Relaxed surfaces of MnLi17N6 (Immm)

Miller indices refer to the conventional cell with roughly a = 10.9 Å, b = 6.3 Å, c = 7.7 Å. A slab's termination, or an adsorbate's site, needn't be the most stable one. Unless it was free, the lattice is the bulk crystal's, which may come from another functional.

A (211) slab (136 Li, 8 Mn and 48 N atoms), relaxed in r2SCAN with the first 82 atoms held:
192
Lattice="9.9499 0 0 2.0012 14.6339 0 0 0 28.8205" pbc="T T F"
Li 4.975 6.75 11.35
Li 5.976 14.067 11.35
Li 7.842 6.536 11.629
Li 8.843 13.853 11.629
N 0.475 1.627 11.695
Li 4.207 4.115 11.67
N 1.476 8.944 11.695
Li 5.208 11.432 11.67
Li 6.962 3.768 11.954
Li 7.963 11.085 11.954
Li 6.118 1.105 12.279
Li 9.717 3.526 12.33
N 3.49 5.981 12.286
Li 7.119 8.422 12.279
Li 10.718 10.843 12.33
N 4.49 13.297 12.286
Mn 8.949 0.825 12.593
Mn 9.95 8.142 12.593
Li 1.83 0.545 12.906
N 5.46 2.987 12.899
Li 9.182 5.442 12.855
Li 2.831 7.862 12.906
N 6.46 10.304 12.899
Li 10.183 12.759 12.855
Li 1.987 5.2 13.232
Li 2.988 12.517 13.232
N 7.473 0.024 13.491
Li 4.742 4.853 13.515
N 8.474 7.341 13.491
Li 5.743 12.17 13.515
Li 1.107 2.431 13.556
Li 2.108 9.748 13.556
Li 3.974 2.217 13.836
Li 4.975 9.534 13.836
Li 6.842 1.964 14.08
N 10.435 4.348 14.114
Li 4.132 6.8 14.096
Li 7.842 9.281 14.08
N 11.435 11.665 14.114
Li 5.132 14.117 14.096
Li 6.962 6.519 14.41
Li 7.963 13.836 14.41
N 2.489 1.374 14.706
Li 6.082 3.758 14.741
Li 9.792 6.239 14.724
N 3.49 8.69 14.706
Li 7.083 11.075 14.741
Li 10.793 13.556 14.724
Li 8.949 3.505 14.985
Li 9.95 10.821 14.985
Li 8.182 0.869 15.305
Li 1.867 3.291 15.265
N 5.45 5.698 15.33
Li 9.182 8.186 15.305
Li 2.867 10.608 15.265
N 6.451 13.015 15.33
Li 0.987 0.522 15.589
Li 1.987 7.839 15.589
N 7.464 2.735 15.922
Li 1.143 5.177 15.914
N 8.465 10.052 15.922
Li 2.144 12.494 15.914
Li 3.742 0.28 15.965
Li 4.742 7.597 15.965
Mn 3.974 4.897 16.228
Mn 4.975 12.213 16.228
Li 3.207 2.196 16.49
Li 6.805 4.617 16.541
N 10.435 7.058 16.534
Li 4.207 9.513 16.49
Li 7.806 11.933 16.541
N 11.435 14.375 16.534
Li 5.962 1.954 16.867
Li 6.962 9.271 16.867
N 2.498 4.095 17.126
N 3.499 11.412 17.126
Li 8.717 1.607 17.15
Li 6.082 6.502 17.191
Li 9.717 8.924 17.15
Li 7.083 13.819 17.191
Li 8.949 6.289 17.471
Li 9.95 13.606 17.471
Li 6.348 7.92 6.711
Li 3.235 1.595 6.814
Li 4.897 5.612 6.935
Li 4.038 9.089 6.918
Li 6.318 13.251 6.958
Li 9.673 8.571 7.053
Li 9.643 2.651 7.487
N 4.722 7.469 7.505
Li 8.081 10.5 7.513
Li 3.695 13.29 7.644
N 5.232 14.598 7.719
Li 10.285 5.853 7.775
Li 7.1 3.001 7.955
Li 9.057 0.021 8.071
Li 3.015 6.862 8.19
Li 10.899 10.978 8.327
N 5.924 4.556 8.452
Mn 5.555 11.015 8.532
N 7.052 11.918 8.464
N 8.48 1.803 8.628
Li 2.093 4.331 8.573
N 9.538 9.585 8.591
Mn 4.555 3.671 8.73
Li 1.747 0.447 8.779
Li 4.493 1.002 8.849
Li 5.744 6.509 8.901
Li 5.115 8.516 9.149
Li 6.059 13.567 9.117
N 1.508 6.179 9.23
N 2.384 13.649 9.206
Li 10.697 8.048 9.369
Li 7.986 8.355 9.447
Li 8.537 11.036 9.547
Li 6.963 1.097 9.603
Li 8.169 13.144 9.722
Li 7.31 5.169 9.797
N 4.587 10.483 9.897
Li 9.576 0.88 9.99
N 3.438 3.38 9.974
Li 3.555 12.248 9.962
Li 8.842 3.05 10.136
Li 10.901 12.903 10.245
Li 9.994 5.49 10.318
Li 2.889 5.297 10.435
N 5.453 0.21 10.467
N 6.472 7.602 10.472
Li 10.124 9.983 10.501
Li 3.002 9.681 10.742
Li 1.886 2.535 10.818
Li 4.752 2.062 10.963
Li 2.021 7.094 11.047
Li 5.865 9.437 11.033
N 9.464 11.933 11.063
Li 3.118 14.183 11.108
N 8.517 4.673 11.2
N 4.406 1.049 17.62
Li 1.857 6.173 17.712
N 5.461 8.423 17.757
Li 9.06 10.919 17.788
Li 2.954 13.262 17.773
Li 8.172 3.66 17.858
Li 1.088 3.186 18.003
Li 1.973 10.675 18.079
Li 4.801 10.373 18.319
N 8.453 12.754 18.349
Li 0.084 0.425 18.386
N 7.47 5.512 18.353
Li 2.93 0.231 18.502
Li 4.024 7.453 18.576
Li 4.081 2.671 18.685
N 9.486 2.342 18.847
Li 3.348 4.842 18.83
Li 1.419 8.108 18.857
N 10.338 9.873 18.923
Li 5.613 0.553 19.024
Li 6.756 7.211 19.098
Li 5.96 4.625 19.217
Li 6.388 9.321 19.273
Li 6.939 12.001 19.373
Li 4.228 12.308 19.451
N 2.591 6.707 19.615
N 3.467 14.176 19.59
Li 8.865 6.788 19.703
Li 9.81 11.84 19.673
Li 9.181 13.848 19.92
Li 8.43 4.72 19.971
Li 1.227 5.275 20.041
Mn 8.369 2.051 20.09
Li 0.881 1.39 20.248
N 4.444 3.918 20.193
N 5.387 10.771 20.229
Mn 9.371 9.339 20.289
N 7 1.166 20.368
N 7.873 8.438 20.357
Li 4.027 9.378 20.494
Li 1.96 13.493 20.63
Li 3.866 5.701 20.749
Li 5.824 2.721 20.865
Li 4.64 14.503 21.045
N 9.693 5.757 21.102
Li 1.28 7.065 21.176
Li 3.282 3.071 21.334
Li 6.845 9.856 21.308
N 10.202 12.888 21.316
Li 5.252 11.785 21.767
Li 8.028 0.11 21.886
Li 8.606 7.104 21.862
Li 10.884 11.267 21.904
Li 9.689 4.127 22.007
Li 8.575 12.439 22.11

A (011) slab (136 Li, 8 Mn and 48 N atoms), relaxed in r2SCAN:
192
Lattice="9.9499 0 0 0 10.9158 0 0 0 33.7732" pbc="T T F"
Li 9.786 0 7.533
Li 2.123 1.605 7.474
Li 9.808 3.529 7.531
Li 5.442 5.458 7.539
Li 9.808 7.387 7.531
Li 2.123 9.311 7.474
Li 5.284 1.904 7.611
Li 2.28 5.458 7.607
Li 5.284 9.011 7.611
N 0.517 1.804 8.391
N 0.584 5.458 8.411
N 0.517 9.112 8.391
N 5.376 3.661 8.527
N 5.376 7.255 8.527
N 5.403 0 8.641
Li 1.013 0 9.269
Mn 3.738 0 9.323
Li 1.05 3.615 9.31
Li 1.05 7.3 9.31
Li 8.914 1.873 9.521
Li 3.798 3.591 9.503
Li 7.012 3.632 9.533
Mn 8.952 5.458 9.463
Li 3.798 7.325 9.503
Li 7.012 7.284 9.533
Li 8.914 9.043 9.521
Li 5.725 5.458 9.587
Li 6.999 0 9.741
Li 5.793 1.864 9.712
Li 5.793 9.051 9.712
Li 1.787 1.83 10.048
Li 1.787 9.086 10.048
Li 1.735 5.458 10.154
N 7.521 5.458 10.719
N 2.438 0 10.802
N 7.502 1.808 10.797
N 2.432 3.626 10.845
N 2.432 7.289 10.845
N 7.502 9.108 10.797
Li 8.074 3.619 11.505
Li 8.074 7.296 11.505
Li 8.025 0 11.603
Li 3.097 1.823 11.691
Li 3.091 5.458 11.672
Li 3.097 9.093 11.691
Li 0.984 0 12.087
Li 0.989 3.672 12.094
Li 6.082 5.458 12.077
Li 0.989 7.244 12.094
Li 4.037 0 12.237
Li 6.12 1.784 12.168
Li 6.12 9.132 12.168
Li 3.916 3.613 12.32
Li 8.878 5.458 12.336
Li 3.916 7.303 12.32
Li 8.821 1.854 12.377
Li 8.821 9.062 12.377
N 4.493 1.811 13.21
N 4.489 5.458 13.221
N 4.493 9.105 13.21
N 9.413 0 13.279
N 9.421 3.648 13.253
N 9.421 7.268 13.253
Li 5.023 0 14.077
Li 5.031 3.614 14.14
Li 0.046 5.458 14.088
Li 5.031 7.302 14.14
Li 0.016 1.846 14.179
Li 0.016 9.07 14.179
Mn 7.915 0 14.44
Li 2.979 1.867 14.419
Li 7.919 3.592 14.43
Mn 2.993 5.458 14.425
Li 7.919 7.323 14.43
Li 2.979 9.049 14.419
Li 0.876 0 14.826
Li 5.853 1.832 14.8
Li 0.912 3.62 14.754
Li 5.828 5.458 14.846
Li 0.912 7.296 14.754
Li 5.853 9.083 14.8
N 1.52 5.458 15.631
N 6.448 0 15.668
N 1.502 1.817 15.651
N 6.45 3.638 15.668
N 6.45 7.278 15.668
N 1.502 9.099 15.651
Li 2.099 0 16.489
Li 7.129 1.836 16.489
Li 2.184 3.619 16.456
Li 7.056 5.458 16.501
Li 2.184 7.296 16.456
Li 7.129 9.08 16.489
Li 4.951 0 16.909
Li 0.006 1.77 16.884
Li 4.95 3.688 16.886
Li 0.006 5.458 16.861
Li 4.95 7.227 16.886
Li 0.006 9.146 16.884
Li 7.85 0 17.269
Li 2.772 1.838 17.314
Li 7.777 3.622 17.281
Li 2.858 5.458 17.28
Li 7.777 7.294 17.281
Li 2.772 9.077 17.314
N 3.437 0 18.139
N 8.457 1.82 18.102
N 3.455 3.641 18.118
N 8.458 5.458 18.101
N 3.455 7.275 18.118
N 8.457 9.096 18.102
Li 9.079 0 18.924
Li 4.08 5.458 18.944
Li 4.044 1.838 19.016
Li 9.053 3.626 18.97
Li 9.053 7.29 18.97
Li 4.044 9.078 19.016
Mn 1.963 0 19.344
Li 6.988 1.866 19.339
Mn 6.991 5.458 19.329
Li 6.988 9.05 19.339
Li 1.977 3.591 19.351
Li 1.977 7.325 19.351
Li 9.876 1.844 19.629
Li 4.941 3.612 19.591
Li 4.941 7.304 19.591
Li 9.876 9.072 19.629
Li 4.91 0 19.682
Li 9.883 5.458 19.693
N 0.467 0 20.548
N 5.486 1.81 20.516
N 5.493 5.458 20.491
N 5.486 9.106 20.516
N 0.464 3.647 20.56
N 0.464 7.269 20.56
Li 6.028 0 21.433
Li 1.041 1.845 21.449
Li 6.085 3.604 21.393
Li 6.085 7.311 21.393
Li 1.041 9.071 21.449
Li 0.92 5.458 21.533
Li 8.787 3.674 21.603
Li 8.787 7.242 21.603
Li 8.825 0 21.693
Li 3.967 1.785 21.676
Li 3.973 5.458 21.683
Li 3.967 9.13 21.676
Li 1.865 0 22.098
Li 1.859 3.635 22.079
Li 1.859 7.281 22.079
Li 6.883 5.458 22.167
Li 6.833 1.838 22.264
Li 6.833 9.077 22.264
N 2.525 1.831 22.925
N 2.525 9.085 22.925
N 7.385 0 23.05
N 7.405 3.65 22.972
N 2.518 5.458 22.968
N 7.405 7.266 22.972
Li 3.221 0 23.616
Li 3.17 3.627 23.722
Li 3.17 7.288 23.722
Li 7.908 5.458 24.028
Li 9.114 3.594 24.058
Li 9.114 7.322 24.058
Li 9.18 0 24.183
Li 7.895 1.826 24.236
Li 5.992 3.585 24.247
Li 5.992 7.331 24.247
Li 7.895 9.089 24.236
Mn 5.955 0 24.306
Li 1.158 1.867 24.267
Li 1.158 9.049 24.267
Mn 1.219 5.458 24.446
Li 3.906 1.843 24.46
Li 3.944 5.458 24.5
Li 3.906 9.073 24.46
N 9.504 5.458 25.129
N 9.53 1.797 25.242
N 9.53 9.119 25.242
N 4.374 0 25.359
N 4.44 3.654 25.378
N 4.44 7.262 25.378
Li 2.679 0 26.164
Li 9.465 0 26.23
Li 5.099 1.93 26.238
Li 9.624 3.553 26.159
Li 5.121 5.458 26.236
Li 9.624 7.362 26.159
Li 5.099 8.986 26.238
Li 2.835 3.855 26.296
Li 2.835 7.061 26.296

A (413) slab (102 Li, 6 Mn and 36 N atoms, net moment 4 μB), relaxed in r2SCAN with the first 55 atoms held:
144
Lattice="7.385 0 0 -3.3785 19.9827 0 0 0 24.8965" pbc="T T F"
Li 2.524 14.107 10.51
Li 3.293 18.638 10.461
Li 4.796 0.747 10.572
N 3.686 7.418 10.583
Mn 0.647 16.2 10.727
N 0.987 4.999 10.87
Li -0.123 11.67 10.882
Li -1.23 18.293 10.943
Li -1.999 13.762 10.993
Li 4.512 9.252 11.134
Li 3.426 15.928 11.115
N 5.708 2.552 11.191
Li 2.7 11.332 11.294
N 3.01 0.138 11.464
Li 1.935 6.745 11.508
Li 0.753 13.438 11.469
Li -0.018 8.909 11.623
Li 5.415 11.073 11.739
Li 6.597 4.38 11.778
N 4.34 17.68 11.782
Li 4.65 6.485 11.953
Li 3.923 1.89 12.132
Li 2.837 8.565 12.112
N 1.641 15.266 12.056
Li 1.964 4.055 12.254
Li -2.184 19.507 12.303
Li 0.088 6.147 12.365
N -1.022 12.818 12.376
Mn 6.703 1.617 12.52
Li 4.826 3.711 12.737
N 3.664 10.399 12.664
Li 2.554 17.07 12.675
Li 0.678 19.162 12.786
Li 2.097 1.345 12.908
Li -0.195 14.652 12.928
N 1.001 7.952 12.984
Li -2.007 16.732 13.087
N 5.687 5.538 13.258
Li 4.612 12.145 13.301
Li 3.43 18.838 13.262
Li 2.66 14.309 13.417
Li 0.707 16.473 13.532
N 3.011 3.097 13.576
Li 1.889 9.78 13.571
Li -0.058 11.885 13.746
N 0.312 0.683 13.849
Li -0.784 7.29 13.925
Li -1.87 13.965 13.906
Li 4.641 9.455 14.047
Li 3.872 4.925 14.097
Li 2.765 11.547 14.158
N 1.655 18.218 14.17
Mn 1.995 7.018 14.313
Li 1.225 2.488 14.468
N -1.044 15.799 14.457
Li 0.11 6.625 6.929
Li 3.968 3.279 7.034
Li 4.59 11.384 6.995
Mn 2.597 5.76 7.339
Li 5.011 8.342 7.299
Li 5.274 5.495 7.359
Li 3.224 18.389 7.388
Li 0.015 3.035 7.466
Li 2.114 1.352 7.573
Li 4.894 0.543 7.654
Li -1.176 18.088 7.983
N 1.667 6.993 8.06
N 6.082 6.998 8.148
Li 0.198 15.888 8.115
N 3.66 4.685 8.304
N 4.134 9.878 8.258
Li 0.171 0.261 8.43
N -1.581 12.191 8.429
Li -1.891 14.084 8.448
Li 3.168 15.395 8.39
Li 0.122 8.339 8.542
Li 0.415 12.562 8.667
N 0.888 2.031 8.818
Li 1.531 17.78 8.781
Li 3.011 8.199 8.949
N 2.396 19.516 8.943
Li 2.009 3.684 9.018
Mn 5.484 10.668 9.026
Li 2.464 10.783 8.963
Li 0.147 5.974 9.261
Li 4.651 6.222 9.289
Li 3.717 12.781 9.346
N -0.273 17.248 9.417
Li 6.527 1.546 9.635
Li 5.394 8.14 9.598
Li 4.709 3.528 9.717
N 4.242 14.696 9.739
Li 2.523 5.85 9.813
Li 0.36 19.139 9.838
N 1.757 12.306 10.007
Li -2.068 16.346 9.972
Li 1.933 1.158 10.214
Li 0.254 3.267 10.3
N -1.108 9.851 10.341
Li -0.02 9.176 14.278
N 3.79 13.357 14.633
Li -0.71 4.644 14.662
Li -0.256 17.81 14.814
Li 2.355 19.914 14.79
Li 4.034 2.075 14.907
Li 4.696 6.879 14.9
N 0.887 10.851 15.032
Li 2.167 4.187 15.118
Li 6.791 1.758 15.28
N 5.772 8.523 15.279
Li -2.115 19.766 15.321
Li -2.487 17.175 15.383
Li 4.729 15.033 15.52
N 2.953 6.017 15.619
Li 2.376 17.206 15.645
Li -0.823 10.257 15.814
Li 2.558 14.441 15.995
N 0.261 3.719 16.137
Li 1.475 9.331 16.148
Li 0.573 19.417 16.138
Li -0.257 12.35 16.155
Mn 4.199 12.617 16.219
N 5.159 1.131 16.303
Li 1.217 5.572 16.392
Li -0.663 16.352 16.377
N -1.231 18.409 16.427
Li 4.594 9.638 16.503
Li 2.052 11.338 16.641
N 5.4 11.534 16.572
N 3.617 16.171 16.588
Li 5.891 2.889 16.726
Li -0.889 7.604 16.691
Li 3.157 7.682 16.858
Li 3.838 5.071 16.98
Li 1.242 2.687 17.352
N 2.905 9.577 17.373
N 3.048 12.965 17.372
Li 6.328 0.297 17.516
Li -2.806 17.514 17.46
Li 3.934 1.73 17.579
Li -0.546 4.726 17.66
Li 3.612 14.801 17.922
Li -1.333 19.554 17.879
Li 3.805 11.178 18.193

A (413) slab (102 Li, 6 Mn and 36 N atoms, net moment 4 μB), relaxed in r2SCAN with the first 55 atoms held:
144
Lattice="7.385 0 0 -3.3785 19.9827 0 0 0 24.8965" pbc="T T F"
Li 2.524 14.107 10.51
Li 3.293 18.638 10.461
Li 4.796 0.747 10.572
N 3.686 7.418 10.583
Mn 0.647 16.2 10.727
N 0.987 4.999 10.87
Li -0.123 11.67 10.882
Li -1.23 18.293 10.943
Li -1.999 13.762 10.993
Li 4.512 9.252 11.134
Li 3.426 15.928 11.115
N 5.708 2.552 11.191
Li 2.7 11.332 11.294
N 3.01 0.138 11.464
Li 1.935 6.745 11.508
Li 0.753 13.438 11.469
Li -0.018 8.909 11.623
Li 5.415 11.073 11.739
Li 6.597 4.38 11.778
N 4.34 17.68 11.782
Li 4.65 6.485 11.953
Li 3.923 1.89 12.132
Li 2.837 8.565 12.112
N 1.641 15.266 12.056
Li 1.964 4.055 12.254
Li -2.184 19.507 12.303
Li 0.088 6.147 12.365
N -1.022 12.818 12.376
Mn 6.703 1.617 12.52
Li 4.826 3.711 12.737
N 3.664 10.399 12.664
Li 2.554 17.07 12.675
Li 0.678 19.162 12.786
Li 2.097 1.345 12.908
Li -0.195 14.652 12.928
N 1.001 7.952 12.984
Li -2.007 16.732 13.087
N 5.687 5.538 13.258
Li 4.612 12.145 13.301
Li 3.43 18.838 13.262
Li 2.66 14.309 13.417
Li 0.707 16.473 13.532
N 3.011 3.097 13.576
Li 1.889 9.78 13.571
Li -0.058 11.885 13.746
N 0.312 0.683 13.849
Li -0.784 7.29 13.925
Li -1.87 13.965 13.906
Li 4.641 9.455 14.047
Li 3.872 4.925 14.097
Li 2.765 11.547 14.158
N 1.655 18.218 14.17
Mn 1.995 7.018 14.313
Li 1.225 2.488 14.468
N -1.044 15.799 14.457
Li 0.12 6.598 6.933
Li 4.594 11.362 6.984
Li 3.962 3.295 7.056
Mn 2.619 5.752 7.345
Li 5.018 8.326 7.297
Li 5.261 5.507 7.364
Li 3.166 18.439 7.382
Li 0.008 3.054 7.457
Li 2.117 1.405 7.578
Li 4.883 0.587 7.662
Li -1.216 18.045 7.989
N 1.681 6.974 8.056
Li 0.212 15.872 8.133
N 6.1 6.992 8.154
N 3.654 4.689 8.343
N 4.142 9.865 8.25
Li 0.159 0.27 8.433
N -1.581 12.186 8.408
Li 3.203 15.427 8.391
Li 0.135 8.332 8.535
Li -1.882 14.07 8.461
Li 0.416 12.535 8.661
N 0.877 2.036 8.815
Li 1.535 17.785 8.802
Li 3.021 8.191 8.945
N 2.373 19.534 8.938
Li 1.986 3.71 9.041
Mn 5.487 10.664 9.021
Li 2.479 10.775 8.969
Li 0.152 5.975 9.275
Li 4.665 6.22 9.307
Li 3.715 12.784 9.338
N -0.27 17.247 9.411
Li 6.514 1.557 9.636
Li 5.398 8.143 9.595
N 4.248 14.696 9.74
Li 4.687 3.543 9.751
Li 2.535 5.849 9.818
Li 0.343 19.157 9.822
N 1.759 12.304 10.005
Li -2.068 16.347 9.989
Li 1.913 1.17 10.233
Li 0.243 3.265 10.311
N -1.109 9.858 10.341
Li -0.017 9.175 14.279
N 3.796 13.353 14.645
Li -0.707 4.656 14.68
Li -0.247 17.839 14.81
Li 2.342 19.918 14.803
Li 4.026 2.075 14.917
Li 4.684 6.895 14.915
N 0.887 10.871 15.038
Li 2.161 4.187 15.137
Li 6.809 1.754 15.31
N 5.783 8.533 15.274
Li -2.12 19.774 15.337
Li -2.48 17.183 15.388
Li 4.761 15.049 15.546
N 2.948 6.029 15.628
Li 2.378 17.224 15.651
Li -0.827 10.253 15.816
Li 2.559 14.481 16.01
N 0.287 3.687 16.12
Li 1.464 9.32 16.145
Li -0.268 12.347 16.141
Mn 4.193 12.638 16.211
Li 0.552 19.443 16.178
N 5.149 1.138 16.306
Li 1.213 5.584 16.413
Li -0.641 16.399 16.382
N -1.226 18.41 16.422
Li 4.581 9.588 16.499
N 5.368 11.529 16.547
Li 2.053 11.328 16.643
N 3.613 16.169 16.583
Li 5.867 2.907 16.713
Li -0.911 7.593 16.7
Li 3.091 7.666 16.904
Li 3.899 5.122 16.968
Li 1.213 2.616 17.348
N 2.895 9.58 17.367
N 3.067 12.97 17.379
Li 6.306 0.321 17.544
Li -2.829 17.539 17.462
Li 3.928 1.735 17.603
Li -0.534 4.716 17.629
Li 3.626 14.821 17.936
Li -1.373 19.564 17.876
Li 3.824 11.162 18.183
